Relaxed structures: P63cm GdInO3(10-10) on P21/c As2Se3(010)

2 cells of GdInO3(10-10) on 3 of As2Se3(010), with [0001] along [101]; the film is strained by +2.2% and −1.5% in the plane and −0.2% along its normal. The learned potential PET-MAD placed the film on the substrate, for up to three pairs of terminations. DFT then relaxed up to 6 Å on each side of the interface, with the rest of the substrate held and the rest of the film rigid, and the same atoms of each slab alone.

The interface (60 As, 48 Gd, 48 In, 144 O and 90 Se atoms), relaxed in r2SCAN+rVV10:
390
Lattice="-0.1093 12.1222 0 -12.9189 0 0 0 0 60.48" pbc="T T F"
Se -10.605 10.37 7.574
Se -6.299 10.37 7.574
Se -1.993 10.37 7.574
Se -10.54 4.961 7.73
Se -6.233 4.961 7.73
Se -1.927 4.961 7.73
As -9.066 12.05 8.424
As -4.759 12.05 8.424
As -0.453 12.05 8.424
As -8.979 3.297 8.566
As -4.673 3.297 8.566
As -0.366 3.297 8.566
Se -12.588 7.639 8.623
Se -8.281 7.639 8.623
Se -3.975 7.639 8.623
Se -10.387 1.573 9.563
Se -6.081 1.573 9.563
Se -1.774 1.573 9.563
As -11.174 9.346 9.658
As -6.867 9.346 9.658
As -2.561 9.346 9.658
As -11.174 6.024 9.776
As -6.868 6.024 9.776
As -2.561 6.024 9.776
Se -12.748 11.004 10.482
Se -8.441 11.004 10.482
Se -4.135 11.004 10.482
Se -12.702 4.325 10.658
Se -8.396 4.325 10.658
Se -4.09 4.325 10.658
Se -8.796 7.921 12.558
Se -4.489 7.921 12.558
Se -0.183 7.921 12.558
Se -8.742 1.185 12.843
Se -4.435 1.185 12.843
Se -0.129 1.185 12.843
As -10.304 6.195 13.406
As -5.997 6.195 13.406
As -1.691 6.195 13.406
As -10.311 2.859 13.624
As -6.005 2.859 13.624
As -1.698 2.859 13.624
Se -11.113 10.65 13.671
Se -6.807 10.65 13.671
Se -2.501 10.65 13.671
Se -8.906 4.589 14.631
Se -4.599 4.589 14.631
Se -0.293 4.589 14.631
As -12.519 8.92 14.677
As -8.212 8.92 14.677
As -3.906 8.92 14.677
As -12.402 0.134 14.896
As -8.096 0.134 14.896
As -3.79 0.134 14.896
Se -10.949 7.246 15.458
Se -6.643 7.246 15.458
Se -2.337 7.246 15.458
Se -10.894 1.86 15.743
Se -6.588 1.86 15.743
Se -2.281 1.86 15.743
Se -10.747 10.262 17.549
Se -6.441 10.262 17.549
Se -2.134 10.262 17.549
Se -10.692 4.877 17.834
Se -6.385 4.877 17.834
Se -2.079 4.877 17.834
As -9.239 11.988 18.397
As -4.932 11.988 18.397
As -0.626 11.988 18.397
As -9.122 3.203 18.615
As -4.816 3.203 18.615
As -0.51 3.203 18.615
Se -12.735 7.533 18.662
Se -8.429 7.533 18.662
Se -4.123 7.533 18.662
Se -10.527 1.472 19.622
Se -6.221 1.472 19.622
Se -1.915 1.472 19.622
As -11.33 9.264 19.668
As -7.024 9.264 19.668
As -2.717 9.264 19.668
As -11.337 5.927 19.887
As -7.031 5.927 19.887
As -2.725 5.927 19.887
Se -12.899 10.938 20.449
Se -8.593 10.938 20.449
Se -4.287 10.938 20.449
Se -12.845 4.201 20.734
Se -8.539 4.201 20.734
Se -4.233 4.201 20.734
Se -8.796 7.921 22.54
Se -4.489 7.921 22.54
Se -0.183 7.921 22.54
Se -8.742 1.185 22.825
Se -4.435 1.185 22.825
Se -0.129 1.185 22.825
As -10.304 6.195 23.388
As -5.997 6.195 23.388
As -1.691 6.195 23.388
As -10.311 2.859 23.606
As -6.005 2.859 23.606
As -1.698 2.859 23.606
Se -11.113 10.65 23.653
Se -6.807 10.65 23.653
Se -2.501 10.65 23.653
Se -8.906 4.589 24.613
Se -4.599 4.589 24.613
Se -0.293 4.589 24.613
As -12.519 8.92 24.659
As -8.212 8.92 24.659
As -3.906 8.92 24.659
As -12.402 0.134 24.878
As -8.096 0.134 24.878
As -3.79 0.134 24.878
Se -10.949 7.246 25.44
Se -6.643 7.246 25.44
Se -2.337 7.246 25.44
Se -10.894 1.86 25.725
Se -6.588 1.86 25.725
Se -2.281 1.86 25.725
Se -10.528 10.359 27.444
Se -6.097 4.96 27.607
Se -2.013 10.356 27.7
Se -6.089 10.334 27.83
Se -10.645 5.048 27.896
Se -1.799 4.951 27.996
As -0.39 -0.001 28.334
As -8.98 3.379 28.327
As -9.031 12.098 28.323
As -4.662 3.198 28.438
Se -8.231 7.675 28.685
Se -12.573 7.608 28.792
As -4.628 12.047 28.767
As -0.229 3.342 28.913
Se -3.874 7.71 28.875
Se -10.251 1.639 29.498
As -11.093 9.366 29.574
Se -6.058 1.572 29.663
As -6.716 5.995 29.705
Se -1.677 1.556 29.789
As -6.956 9.379 29.844
As -2.374 9.38 29.907
As -2.638 5.958 29.994
As -11.077 6.072 30.056
Se -12.536 11.161 30.344
Se -8.159 4.192 30.436
Se -8.612 11.059 30.436
Se -4.327 4.32 30.53
Se -3.943 10.988 30.854
Se -12.598 4.417 31.023
O -10.136 5.496 32.85
O -3.602 5.51 32.881
O -8.365 9.108 32.889
O -1.938 9.103 32.883
O -6.43 11.54 32.909
O -10.384 1.445 33.03
O -8.139 3.085 33.044
O -1.605 3.092 32.973
In -10.211 3.464 33.018
O -12.469 7.525 32.96
O -6.057 7.51 32.979
In -6.283 9.528 33.013
O -12.924 11.519 33.03
Gd -8.125 0.774 33.079
Gd -1.683 0.77 33.071
O -3.895 1.451 33.084
In -3.661 3.461 33.104
Gd -8.295 6.79 33.073
Gd -1.785 6.785 33.08
In -12.786 9.516 33.082
Gd -4.941 0.235 34.672
Gd -11.394 0.251 34.683
In -0.609 3.539 34.742
O -7.314 5.634 34.708
O -0.831 5.628 34.721
Gd -11.447 6.318 34.673
Gd -4.996 6.34 34.651
In -9.343 9.601 34.684
In -2.903 9.592 34.697
O -5.008 9.92 34.742
O -9.171 11.684 34.706
O -2.724 11.668 34.717
O -6.878 1.441 34.811
O -0.436 1.442 34.807
In -7.078 3.546 34.752
O -11.438 3.903 34.764
O -4.982 3.925 34.759
O -9.491 7.49 34.782
O -3.025 7.49 34.79
O -11.446 9.925 34.761
O -10.386 1.456 36.41
O -3.935 1.458 36.403
O -12.456 7.519 36.397
O -5.995 7.515 36.397
O -8.244 9.279 36.53
O -1.78 9.28 36.534
Gd -8.164 0.686 36.587
Gd -1.711 0.684 36.583
O -8.192 3.228 36.561
O -1.734 3.232 36.553
In -10.328 3.533 36.568
In -3.875 3.536 36.571
Gd -8.216 6.755 36.587
Gd -1.761 6.754 36.592
In -12.554 9.594 36.576
In -6.099 9.588 36.569
O -10.273 5.593 36.711
O -3.813 5.593 36.717
O -12.668 11.644 36.728
O -6.21 11.637 36.728
O -7.044 5.589 38.221
O -0.585 5.589 38.221
O -9.432 11.649 38.224
O -2.973 11.649 38.224
Gd -11.395 0.691 38.377
Gd -4.936 0.691 38.377
O -11.435 3.2 38.375
O -4.976 3.2 38.375
In -7.107 3.527 38.377
In -0.647 3.527 38.377
Gd -11.446 6.751 38.377
Gd -4.986 6.751 38.377
O -11.447 9.259 38.38
O -4.987 9.259 38.38
In -9.318 9.588 38.377
In -2.859 9.588 38.377
O -7.165 1.45 38.527
O -0.706 1.45 38.527
O -9.222 7.512 38.527
O -2.762 7.512 38.527
Gd -8.16 0.249 40.199
Gd -1.701 0.249 40.199
O -10.148 1.452 40.199
O -3.689 1.452 40.199
In -10.344 3.53 40.198
In -3.884 3.53 40.198
O -8.212 3.895 40.197
O -1.752 3.895 40.197
O -10.535 5.587 40.198
O -4.076 5.587 40.198
Gd -8.216 6.31 40.199
Gd -1.757 6.31 40.199
O -12.699 7.509 40.199
O -6.24 7.509 40.199
In -12.547 9.589 40.2
In -6.088 9.589 40.2
O -8.224 9.954 40.201
O -1.764 9.954 40.201
O -12.401 11.65 40.201
O -5.942 11.65 40.201
O -7.167 1.449 41.871
O -0.707 1.449 41.871
O -9.221 7.513 41.871
O -2.762 7.513 41.871
Gd -11.395 0.691 42.021
Gd -4.936 0.691 42.021
O -11.435 3.199 42.022
O -4.976 3.199 42.022
In -7.108 3.527 42.018
In -0.648 3.527 42.018
Gd -11.446 6.752 42.021
Gd -4.986 6.752 42.021
O -11.448 9.259 42.02
O -4.988 9.259 42.02
In -9.318 9.589 42.025
In -2.859 9.589 42.025
O -7.044 5.589 42.175
O -0.584 5.589 42.175
O -9.434 11.648 42.177
O -2.974 11.648 42.177
O -10.274 5.589 43.686
O -3.815 5.589 43.686
O -12.662 11.649 43.689
O -6.203 11.649 43.689
Gd -8.166 0.691 43.842
Gd -1.706 0.691 43.842
O -8.205 3.2 43.84
O -1.746 3.2 43.84
In -10.337 3.527 43.842
In -3.877 3.527 43.842
Gd -8.216 6.751 43.842
Gd -1.756 6.751 43.842
O -8.217 9.259 43.845
O -1.757 9.259 43.845
In -12.548 9.588 43.842
In -6.088 9.588 43.842
O -10.395 1.45 43.992
O -3.936 1.45 43.992
O -12.451 7.512 43.992
O -5.992 7.512 43.992
Gd -11.39 0.249 45.664
Gd -4.931 0.249 45.664
O -6.918 1.452 45.664
O -0.459 1.452 45.664
In -7.114 3.53 45.663
In -0.655 3.53 45.663
O -11.441 3.895 45.662
O -4.982 3.895 45.662
O -7.306 5.587 45.663
O -0.846 5.587 45.663
Gd -11.446 6.31 45.664
Gd -4.987 6.31 45.664
O -9.47 7.509 45.664
O -3.01 7.509 45.664
In -9.318 9.589 45.665
In -2.858 9.589 45.665
O -11.454 9.954 45.666
O -4.994 9.954 45.666
O -9.171 11.65 45.665
O -2.712 11.65 45.665
O -10.397 1.449 47.336
O -3.937 1.449 47.336
O -12.451 7.513 47.337
O -5.991 7.513 47.337
Gd -8.165 0.691 47.486
Gd -1.706 0.691 47.486
O -8.206 3.199 47.487
O -1.746 3.199 47.487
In -10.337 3.527 47.483
In -3.878 3.527 47.483
Gd -8.216 6.752 47.486
Gd -1.757 6.752 47.486
O -8.218 9.259 47.485
O -1.758 9.259 47.485
In -12.548 9.589 47.49
In -6.089 9.589 47.49
O -10.273 5.589 47.64
O -3.814 5.589 47.64
O -12.664 11.648 47.642
O -6.204 11.648 47.642
O -7.045 5.595 49.109
O -0.586 5.595 49.109
O -9.433 11.654 49.111
O -2.974 11.654 49.111
Gd -11.391 0.689 49.233
Gd -4.932 0.689 49.233
Gd -11.45 6.75 49.232
Gd -4.99 6.75 49.232
O -11.422 3.215 49.302
O -4.962 3.215 49.302
In -7.092 3.535 49.27
In -0.633 3.535 49.27
O -11.461 9.275 49.309
O -5.002 9.275 49.309
In -9.333 9.596 49.269
In -2.873 9.596 49.269
O -7.157 1.448 49.436
O -0.697 1.448 49.436
O -9.229 7.51 49.438
O -2.77 7.51 49.438
O -10.093 1.427 50.992
O -3.634 1.427 50.992
O -12.755 7.481 50.994
O -6.295 7.481 50.994
In -10.275 3.543 51.102
In -3.816 3.543 51.102
O -8.193 3.925 51.078
O -1.734 3.925 51.078
O -10.531 5.628 51.089
O -4.071 5.628 51.089
In -12.614 9.6 51.111
In -6.154 9.6 51.111
O -8.24 9.987 51.081
O -1.781 9.987 51.081
O -12.405 11.691 51.091
O -5.946 11.691 51.091
Gd -8.147 0.27 51.16
Gd -1.688 0.27 51.16
Gd -8.23 6.331 51.165
Gd -1.771 6.331 51.165
Gd -11.323 0.772 52.666
Gd -4.864 0.772 52.666
In -6.83 3.494 52.739
In -0.37 3.494 52.739
Gd -11.515 6.827 52.667
Gd -5.056 6.827 52.667
In -9.597 9.559 52.741
In -3.138 9.559 52.741
O -7.078 1.482 52.762
O -0.618 1.482 52.762
O -9.309 7.551 52.768
O -2.85 7.551 52.768
O -11.233 3.054 52.881
O -4.773 3.054 52.881
O -11.648 9.104 52.886
O -5.188 9.104 52.886
O -6.798 5.5 52.968
O -0.338 5.5 52.968
O -9.681 11.565 52.954
O -3.222 11.565 52.954

The strained slab of P63cm GdInO3(10-10) alone (48 Gd, 48 In and 144 O atoms), relaxed in r2SCAN+rVV10:
240
Lattice="-0.1093 12.1222 0 -12.9189 0 0 0 0 33.6" pbc="T T F"
O -10.065 5.502 6.703
O -3.605 5.502 6.703
O -12.875 11.569 6.716
O -6.416 11.569 6.716
O -8.036 3.087 6.821
O -1.577 3.087 6.821
O -8.386 9.141 6.821
O -1.927 9.141 6.821
O -10.334 1.492 6.893
O -3.875 1.492 6.893
In -10.096 3.502 6.93
In -3.636 3.502 6.93
O -12.516 7.561 6.89
O -6.056 7.561 6.89
In -12.792 9.568 6.93
In -6.333 9.568 6.93
Gd -8.097 0.776 6.972
Gd -1.638 0.776 6.972
Gd -8.285 6.833 6.972
Gd -1.825 6.833 6.972
Gd -11.38 0.275 8.523
Gd -4.921 0.275 8.523
Gd -11.46 6.337 8.518
Gd -5.001 6.337 8.518
In -7.06 3.557 8.593
In -0.601 3.557 8.593
O -11.427 3.919 8.62
O -4.967 3.919 8.62
O -7.312 5.64 8.588
O -0.853 5.64 8.588
In -9.373 9.615 8.589
In -2.914 9.615 8.589
O -11.47 9.981 8.622
O -5.01 9.981 8.622
O -9.17 11.703 8.587
O -2.711 11.703 8.587
O -6.876 1.446 8.678
O -0.417 1.446 8.678
O -9.514 7.502 8.677
O -3.054 7.502 8.677
O -10.393 1.471 10.267
O -3.933 1.471 10.267
O -12.456 7.533 10.263
O -5.996 7.533 10.263
O -8.184 3.236 10.412
O -1.724 3.236 10.412
In -10.33 3.549 10.438
In -3.87 3.549 10.438
O -8.244 9.297 10.41
O -1.784 9.297 10.41
In -12.559 9.609 10.442
In -6.1 9.609 10.442
Gd -8.166 0.703 10.464
Gd -1.706 0.703 10.464
Gd -8.221 6.765 10.465
Gd -1.762 6.765 10.465
O -10.274 5.602 10.592
O -3.814 5.602 10.592
O -12.67 11.661 10.592
O -6.211 11.661 10.592
O -7.047 5.605 12.091
O -0.588 5.605 12.091
O -9.435 11.664 12.094
O -2.976 11.664 12.094
Gd -11.398 0.707 12.247
Gd -4.939 0.707 12.247
O -11.438 3.215 12.245
O -4.978 3.215 12.245
In -7.11 3.543 12.247
In -0.65 3.543 12.247
Gd -11.448 6.767 12.247
Gd -4.989 6.767 12.247
O -11.449 9.275 12.25
O -4.99 9.275 12.25
In -9.321 9.604 12.247
In -2.861 9.604 12.247
O -7.168 1.465 12.397
O -0.709 1.465 12.397
O -9.224 7.527 12.397
O -2.765 7.527 12.397
Gd -8.163 0.264 14.069
Gd -1.704 0.264 14.069
O -10.151 1.467 14.069
O -3.691 1.467 14.069
In -10.346 3.545 14.068
In -3.887 3.545 14.068
O -8.214 3.91 14.067
O -1.755 3.91 14.067
O -10.538 5.603 14.068
O -4.079 5.603 14.068
Gd -8.219 6.325 14.069
Gd -1.76 6.325 14.069
O -12.702 7.524 14.069
O -6.242 7.524 14.069
In -12.55 9.604 14.07
In -6.091 9.604 14.07
O -8.227 9.97 14.072
O -1.767 9.97 14.072
O -12.404 11.666 14.07
O -5.944 11.666 14.07
O -7.17 1.464 15.741
O -0.71 1.464 15.741
O -9.224 7.528 15.742
O -2.764 7.528 15.742
Gd -11.398 0.706 15.891
Gd -4.938 0.706 15.891
O -11.438 3.214 15.892
O -4.979 3.214 15.892
In -7.11 3.542 15.888
In -0.651 3.542 15.888
Gd -11.448 6.767 15.891
Gd -4.989 6.767 15.891
O -11.45 9.275 15.89
O -4.991 9.275 15.89
In -9.321 9.604 15.895
In -2.862 9.604 15.895
O -7.046 5.605 16.045
O -0.587 5.605 16.045
O -9.437 11.664 16.047
O -2.977 11.664 16.047
O -10.277 5.605 17.556
O -3.817 5.605 17.556
O -12.665 11.664 17.559
O -6.205 11.664 17.559
Gd -8.168 0.707 17.712
Gd -1.709 0.707 17.712
O -8.208 3.215 17.71
O -1.749 3.215 17.71
In -10.339 3.543 17.712
In -3.88 3.543 17.712
Gd -8.219 6.767 17.712
Gd -1.759 6.767 17.712
O -8.22 9.275 17.715
O -1.76 9.275 17.715
In -12.551 9.604 17.712
In -6.091 9.604 17.712
O -10.398 1.465 17.862
O -3.938 1.465 17.862
O -12.454 7.527 17.862
O -5.995 7.527 17.862
Gd -11.393 0.264 19.534
Gd -4.933 0.264 19.534
O -6.921 1.467 19.534
O -0.462 1.467 19.534
In -7.117 3.545 19.533
In -0.657 3.545 19.533
O -11.444 3.91 19.532
O -4.985 3.91 19.532
O -7.308 5.603 19.533
O -0.849 5.603 19.533
Gd -11.449 6.325 19.534
Gd -4.989 6.325 19.534
O -9.472 7.524 19.534
O -3.013 7.524 19.534
In -9.32 9.604 19.535
In -2.861 9.604 19.535
O -11.456 9.97 19.536
O -4.997 9.97 19.536
O -9.174 11.666 19.535
O -2.715 11.666 19.535
O -10.399 1.464 21.206
O -3.94 1.464 21.206
O -12.454 7.528 21.206
O -5.994 7.528 21.206
Gd -8.168 0.706 21.356
Gd -1.708 0.706 21.356
O -8.208 3.214 21.357
O -1.749 3.214 21.357
In -10.34 3.542 21.353
In -3.881 3.542 21.353
Gd -8.219 6.767 21.356
Gd -1.759 6.767 21.356
O -8.221 9.275 21.355
O -1.761 9.275 21.355
In -12.551 9.604 21.36
In -6.091 9.604 21.36
O -10.276 5.605 21.51
O -3.817 5.605 21.51
O -12.666 11.664 21.512
O -6.207 11.664 21.512
O -7.048 5.61 22.979
O -0.588 5.61 22.979
O -9.436 11.67 22.981
O -2.977 11.67 22.981
Gd -11.394 0.704 23.103
Gd -4.935 0.704 23.103
In -7.095 3.551 23.14
In -0.635 3.551 23.14
Gd -11.452 6.766 23.102
Gd -4.993 6.766 23.102
In -9.336 9.611 23.139
In -2.876 9.611 23.139
O -11.424 3.231 23.172
O -4.965 3.231 23.172
O -11.464 9.29 23.179
O -5.004 9.29 23.179
O -7.16 1.463 23.306
O -0.7 1.463 23.306
O -9.232 7.525 23.308
O -2.773 7.525 23.308
O -10.096 1.443 24.862
O -3.636 1.443 24.862
O -8.196 3.941 24.948
O -1.737 3.941 24.948
O -12.757 7.497 24.864
O -6.298 7.497 24.864
Gd -8.15 0.285 25.03
Gd -1.691 0.285 25.03
In -10.278 3.558 24.972
In -3.819 3.558 24.972
O -10.534 5.643 24.959
O -4.074 5.643 24.959
Gd -8.233 6.346 25.035
Gd -1.774 6.346 25.035
In -12.617 9.616 24.981
In -6.157 9.616 24.981
O -8.243 10.003 24.951
O -1.784 10.003 24.951
O -12.408 11.706 24.961
O -5.949 11.706 24.961
Gd -11.326 0.787 26.536
Gd -4.866 0.787 26.536
Gd -11.518 6.843 26.537
Gd -5.058 6.843 26.537
O -7.08 1.497 26.632
O -0.621 1.497 26.632
In -6.832 3.51 26.609
In -0.373 3.51 26.609
O -9.312 7.567 26.638
O -2.853 7.567 26.638
In -9.6 9.575 26.611
In -3.14 9.575 26.611
O -11.235 3.069 26.751
O -4.776 3.069 26.751
O -6.8 5.515 26.838
O -0.341 5.515 26.838
O -11.65 9.119 26.756
O -5.191 9.119 26.756
O -9.684 11.581 26.824
O -3.225 11.581 26.824
